Relaxed structures: Immm K2PtS2(013) on Fd-3m Si(110)

3 cells of K2PtS2(013) on 6 of Si(110), with [100] along [001]; the film is strained by +0.3% and −0.4% in the plane and +0.1% along its normal. The learned potential PET-MAD placed the film on the substrate, for up to three pairs of terminations. DFT then relaxed up to 6 Å on each side of the interface, with the rest of the substrate held and the rest of the film rigid, and the same atoms of each slab alone.

The interface (12 H, 48 K, 24 Pt, 48 S and 144 Si atoms), relaxed in r2SCAN+rVV10:
276
Lattice="0 10.862 0 -11.5209 -5.431 0 0 0 60.48" pbc="T T F"
H -11.513 -3.208 7.516
H -7.673 -3.208 7.516
H -9.589 -0.851 7.516
H -5.749 -0.851 7.516
H -1.909 -0.851 7.516
H -11.513 2.223 7.516
H -7.673 2.223 7.516
H -3.832 2.223 7.516
H -9.589 4.58 7.516
H -5.749 4.58 7.516
H -1.909 4.58 7.516
H -3.832 7.654 7.516
Si -11.513 -4.076 8.732
Si -9.593 0.02 8.731
Si -5.753 0.02 8.731
Si -1.913 0.02 8.731
Si -11.513 1.355 8.732
Si -7.672 1.355 8.732
Si -3.832 1.355 8.732
Si -9.593 5.451 8.731
Si -5.753 5.451 8.731
Si -1.913 5.451 8.731
Si -7.672 6.786 8.732
Si -3.832 6.786 8.732
Si -11.515 -2.708 10.632
Si -7.675 -2.708 10.632
Si -9.594 -1.354 10.63
Si -5.754 -1.354 10.63
Si -11.515 2.723 10.632
Si -7.675 2.723 10.632
Si -3.834 2.723 10.632
Si -9.594 4.077 10.63
Si -5.754 4.077 10.63
Si -1.914 4.077 10.63
Si -3.834 8.154 10.632
Si -1.914 9.508 10.63
Si -11.517 -4.072 12.544
Si -9.599 0.004 12.545
Si -5.758 0.004 12.545
Si -1.918 0.004 12.545
Si -11.517 1.359 12.544
Si -7.677 1.359 12.544
Si -3.836 1.359 12.544
Si -9.599 5.435 12.545
Si -5.758 5.435 12.545
Si -1.918 5.435 12.545
Si -7.677 6.79 12.544
Si -3.836 6.79 12.544
Si -7.681 -2.716 14.459
Si -9.601 -1.358 14.459
Si -5.76 -1.358 14.459
Si -7.681 2.715 14.459
Si -3.84 2.715 14.459
Si 0 2.716 14.459
Si -9.601 4.073 14.459
Si -5.76 4.073 14.459
Si -1.92 4.073 14.459
Si -3.84 8.146 14.459
Si 0 8.146 14.459
Si -1.92 9.504 14.459
Si -9.601 0 16.379
Si -5.76 0 16.379
Si -1.92 0 16.379
Si -7.681 1.358 16.379
Si -3.84 1.358 16.379
Si 0 1.358 16.379
Si -9.601 5.431 16.379
Si -5.76 5.431 16.379
Si -1.92 5.431 16.379
Si -7.681 6.789 16.379
Si -3.84 6.789 16.379
Si 0 6.789 16.379
Si -7.681 -2.716 18.299
Si -9.601 -1.358 18.299
Si -5.76 -1.358 18.299
Si -7.681 2.715 18.299
Si -3.84 2.715 18.299
Si 0 2.716 18.299
Si -9.601 4.073 18.299
Si -5.76 4.073 18.299
Si -1.92 4.073 18.299
Si -3.84 8.146 18.299
Si 0 8.146 18.299
Si -1.92 9.504 18.299
Si -9.601 0 20.219
Si -5.76 0 20.219
Si -1.92 0 20.219
Si -7.681 1.358 20.219
Si -3.84 1.358 20.219
Si 0 1.358 20.219
Si -9.601 5.431 20.219
Si -5.76 5.431 20.219
Si -1.92 5.431 20.219
Si -7.681 6.789 20.219
Si -3.84 6.789 20.219
Si 0 6.789 20.219
Si -7.681 -2.716 22.139
Si -9.601 -1.358 22.139
Si -5.76 -1.358 22.139
Si -7.681 2.715 22.139
Si -3.84 2.715 22.139
Si 0 2.715 22.139
Si -9.601 4.073 22.139
Si -5.76 4.073 22.139
Si -1.92 4.073 22.139
Si -3.84 8.146 22.139
Si 0 8.146 22.139
Si -1.92 9.504 22.139
Si -9.601 0 24.059
Si -5.76 0 24.059
Si -1.92 0 24.059
Si -7.681 1.358 24.059
Si -3.84 1.358 24.059
Si 0 1.358 24.059
Si -9.601 5.431 24.059
Si -5.76 5.431 24.059
Si -1.92 5.431 24.059
Si -7.681 6.789 24.059
Si -3.84 6.789 24.059
Si 0 6.789 24.059
Si -7.682 -2.714 25.977
Si -9.613 -1.368 25.965
Si -5.777 -1.341 25.989
Si -7.676 2.714 26.02
Si -3.848 2.651 26.021
Si -0.027 2.723 25.978
Si -5.744 4.047 25.96
Si -9.608 4.074 25.999
Si -1.947 4.055 25.968
Si -3.859 8.155 25.986
Si -0.008 8.158 25.968
Si -1.93 9.504 25.979
Si -9.61 0.066 27.828
Si -7.667 6.713 27.845
Si -0.079 1.448 27.943
Si -5.748 5.371 27.875
Si -9.688 5.536 27.875
Si -1.952 5.5 27.858
Si -3.879 6.81 27.908
Si -0.029 6.838 27.901
Si -5.81 -0.081 27.977
Si -1.914 -0.037 27.958
Si -3.871 1.284 27.972
Si -7.675 1.358 27.977
Si -1.919 3.664 29.25
Si -1.872 8.849 29.268
Si -9.591 -1.41 29.615
Si -7.654 -2.751 29.699
Si -7.669 3.053 29.657
Si -9.74 4.132 29.724
Si -3.872 2.594 29.937
Si -5.637 4.201 29.872
Si -3.932 7.985 29.947
Si -11.5 -2.767 29.989
Si -5.72 -1.321 29.972
Si -11.389 2.445 30.058
S -8.873 -0.405 31.495
S -8.326 -3.914 31.636
K -2.076 -0.263 31.945
S -8.363 2.934 31.896
Pt -9.709 4.937 32.145
K -2.087 6.653 32.249
Pt -10.118 1.376 32.288
K -5.801 1.214 32.402
Pt -9.866 -2.282 32.503
K -2.027 3.096 32.577
K -5.89 -2.4 32.87
K -6.023 5.007 32.894
S -11.102 3.353 33.199
S -10.942 -4.243 33.276
S -11.22 -0.501 33.354
S -3.346 1.295 34.707
S -3.331 4.943 34.778
S -3.321 8.541 34.756
K -8.666 -0.463 35.098
K -8.666 3.1 35.142
K -8.606 6.775 35.214
Pt -4.733 3.113 35.348
Pt -4.731 -0.503 35.355
Pt -4.726 6.741 35.417
K -0.775 3.1 35.649
K -0.789 6.789 35.595
K -0.857 10.378 35.612
S -6.144 1.306 35.924
S -6.124 -2.298 36.031
S -6.123 4.916 36.04
S -9.755 -2.302 37.596
S -9.755 1.319 37.596
S -9.755 4.939 37.596
K -3.571 1.315 37.997
K -3.571 4.935 37.997
K -3.571 8.556 37.997
Pt -11.154 -4.116 38.215
Pt -11.154 -0.495 38.215
Pt -11.154 3.126 38.215
K -7.22 -0.494 38.436
K -7.22 3.127 38.436
K -7.22 6.748 38.436
S -1.035 3.123 38.836
S -1.035 6.744 38.836
S -1.035 10.365 38.836
S -4.671 -0.492 40.44
S -4.671 3.129 40.44
S -4.671 6.75 40.44
K -10.008 -2.306 40.84
K -10.008 1.315 40.84
K -10.008 4.935 40.84
Pt -6.07 -2.305 41.058
Pt -6.07 1.315 41.058
Pt -6.07 4.936 41.058
K -2.136 1.317 41.28
K -2.136 4.937 41.28
K -2.136 8.558 41.28
S -7.472 -0.497 41.68
S -7.472 3.123 41.68
S -7.472 6.744 41.68
S -11.107 -4.112 43.284
S -11.107 -0.492 43.284
S -11.107 3.129 43.284
K -4.924 -0.496 43.684
K -4.924 3.125 43.684
K -4.924 6.746 43.684
Pt -0.986 3.126 43.902
Pt -0.986 6.746 43.902
Pt -0.986 10.367 43.902
K -8.573 -2.304 44.124
K -8.573 1.317 44.124
K -8.573 4.937 44.124
S -2.388 1.313 44.524
S -2.388 4.934 44.524
S -2.388 8.554 44.524
S -6.023 -2.302 46.128
S -6.023 1.319 46.128
S -6.023 4.939 46.128
K -11.36 -4.116 46.528
K -11.36 -0.496 46.528
K -11.36 3.125 46.528
Pt -7.422 -0.495 46.746
Pt -7.422 3.126 46.746
Pt -7.422 6.746 46.746
K -3.489 -0.494 46.968
K -3.489 3.127 46.968
K -3.489 6.748 46.968
S -8.825 -2.308 47.368
S -8.825 1.313 47.368
S -8.825 4.934 47.368
S -0.994 3.127 48.94
S -0.994 6.748 48.94
S -0.994 10.369 48.94
K -6.28 -2.305 49.33
K -6.28 1.315 49.33
K -6.28 4.936 49.33
Pt -2.339 1.317 49.685
Pt -2.339 4.937 49.685
Pt -2.339 8.558 49.685
K -9.884 -4.117 49.751
K -9.884 -0.496 49.751
K -9.884 3.125 49.751
S -3.67 -0.494 50.442
S -3.67 3.127 50.442
S -3.67 6.747 50.442
S -7.389 -0.492 51.694
S -7.389 3.129 51.694
S -7.389 6.749 51.694
K -0.853 3.126 52.125
K -0.853 6.747 52.125
K -0.853 10.367 52.125
Pt -8.771 -2.303 52.332
Pt -8.771 1.317 52.332
Pt -8.771 4.938 52.332
K -5.126 -2.3 52.551
K -5.126 1.32 52.551
K -5.126 4.941 52.551
S -10.122 -4.114 52.987
S -10.122 -0.493 52.987
S -10.122 3.127 52.987

The strained slab of Immm K2PtS2(013) alone (48 K, 24 Pt and 48 S atoms), relaxed in r2SCAN+rVV10:
120
Lattice="0 10.862 0 -11.5209 -5.431 0 0 0 34.56" pbc="T T F"
S -8.499 -0.487 6.765
S -8.497 3.134 6.764
S -8.497 6.754 6.765
K -1.863 -0.487 7.121
K -1.862 3.133 7.12
K -1.863 6.754 7.121
Pt -9.842 -2.298 7.453
Pt -9.842 1.325 7.452
Pt -9.842 4.944 7.453
K -6.265 -2.297 7.615
K -6.265 1.324 7.614
K -6.265 4.944 7.614
S -11.219 -4.108 8.123
S -11.219 -0.487 8.121
S -11.219 3.134 8.122
S -3.426 1.325 9.283
S -3.426 4.945 9.283
S -3.426 8.566 9.283
K -8.715 -4.105 9.977
K -8.716 -0.484 9.976
K -8.716 3.136 9.976
Pt -4.75 -0.485 10.06
Pt -4.75 3.135 10.06
Pt -4.75 6.756 10.06
K -0.826 3.134 10.409
K -0.826 6.755 10.41
K -0.827 10.376 10.41
S -6.084 -2.296 10.825
S -6.084 1.325 10.824
S -6.084 4.946 10.824
S -9.785 -2.292 12.394
S -9.785 1.329 12.394
S -9.785 4.95 12.394
K -3.601 1.325 12.794
K -3.601 4.946 12.794
K -3.601 8.567 12.794
Pt -11.184 -4.105 13.012
Pt -11.184 -0.485 13.012
Pt -11.184 3.136 13.012
K -7.25 -0.483 13.234
K -7.25 3.137 13.234
K -7.25 6.758 13.234
S -1.065 -0.487 13.634
S -1.065 3.134 13.634
S -1.065 6.755 13.634
S -4.7 -0.481 15.238
S -4.7 3.139 15.238
S -4.7 6.76 15.238
K -10.038 -2.295 15.638
K -10.038 1.325 15.638
K -10.038 4.946 15.638
Pt -6.099 -2.295 15.856
Pt -6.099 1.326 15.856
Pt -6.099 4.946 15.856
K -2.166 1.327 16.078
K -2.166 4.948 16.078
K -2.166 8.568 16.078
S -7.502 -0.487 16.478
S -7.502 3.134 16.478
S -7.502 6.754 16.478
S -11.137 -4.102 18.082
S -11.137 -0.481 18.082
S -11.137 3.139 18.082
K -4.953 -0.485 18.482
K -4.953 3.136 18.482
K -4.953 6.756 18.482
Pt -1.015 3.136 18.7
Pt -1.015 6.757 18.7
Pt -1.015 10.377 18.7
K -8.602 -2.294 18.921
K -8.602 1.327 18.921
K -8.602 4.948 18.921
S -2.417 1.323 19.322
S -2.417 4.944 19.322
S -2.417 8.565 19.322
S -6.053 -2.292 20.926
S -6.053 1.329 20.926
S -6.053 4.95 20.926
K -11.39 -4.106 21.326
K -11.39 -0.485 21.326
K -11.39 3.136 21.326
Pt -7.452 -0.485 21.544
Pt -7.452 3.136 21.544
Pt -7.452 6.757 21.544
K -3.518 -0.483 21.765
K -3.518 3.137 21.765
K -3.518 6.758 21.765
S -8.854 -2.297 22.166
S -8.854 1.323 22.166
S -8.854 4.944 22.166
S -1.023 -0.483 23.738
S -1.023 3.138 23.738
S -1.023 6.759 23.738
K -6.309 -2.295 24.128
K -6.309 1.326 24.128
K -6.309 4.947 24.128
K -9.914 -4.106 24.549
K -9.914 -0.486 24.549
Pt -2.369 1.327 24.483
K -9.914 3.135 24.549
Pt -2.369 4.948 24.483
Pt -2.369 8.569 24.483
S -3.699 -0.483 25.239
S -3.699 3.137 25.239
S -3.699 6.758 25.239
S -7.419 -0.482 26.492
S -7.419 3.139 26.492
S -7.419 6.76 26.492
K -0.882 3.137 26.923
K -0.882 6.757 26.923
K -0.882 10.378 26.923
Pt -8.8 -2.293 27.13
Pt -8.8 1.328 27.13
Pt -8.8 4.949 27.13
K -5.155 -2.29 27.349
K -5.155 1.331 27.349
K -5.155 4.952 27.349
S -10.152 -4.104 27.785
S -10.152 -0.483 27.785
S -10.152 3.138 27.785
